Relaxed structures from a DFT study of the gas-phase oxidative addition RhCp(CO) + CH4 → RhH(CH3)Cp(CO)

They can include metastable forms and fragments. Learned potentials proposed many of the starting structures.

A free molecule (7 C, 9 H, 1 O and 1 Rh atoms, singlet), relaxed in ωB97X-D3(BJ):
18
pbc="F F F"
Rh -0.141 0.338 -0.492
C -1.206 1.738 0.61
H -0.549 2.114 1.408
H -1.557 2.598 0.022
H -2.079 1.243 1.063
C 0.894 -1.685 -0.768
H 0.921 -2.229 -1.712
C -0.097 -1.839 0.266
H -0.949 -2.518 0.241
C 0.244 -0.967 1.325
H -0.317 -0.833 2.25
C 1.428 -0.248 0.954
H 1.96 0.476 1.571
C 1.845 -0.732 -0.33
H 2.723 -0.4 -0.884
C -1.4 0.562 -1.823
O -2.179 0.742 -2.639
H 0.458 1.639 -1.06

An intermediate (7 C, 9 H, 1 O and 1 Rh atoms, singlet), relaxed in ωB97X-D3(BJ):
18
pbc="F F F"
Rh -0.364 0.405 -0.064
C -1.097 -1.744 0.057
H -1.932 -2.122 -0.529
C 0.265 -1.795 -0.279
H 0.688 -2.229 -1.185
C 1.035 -1.215 0.809
H 2.122 -1.143 0.838
C 0.152 -0.804 1.818
H 0.412 -0.354 2.774
C -1.186 -1.01 1.303
H -2.107 -0.823 1.856
C -1.583 1.779 0.049
O -2.347 2.636 0.117
C 1.199 1.685 -1.484
H 0.988 2.669 -1.919
H 0.255 1.074 -1.691
H 1.499 1.818 -0.435
H 1.999 1.173 -2.034
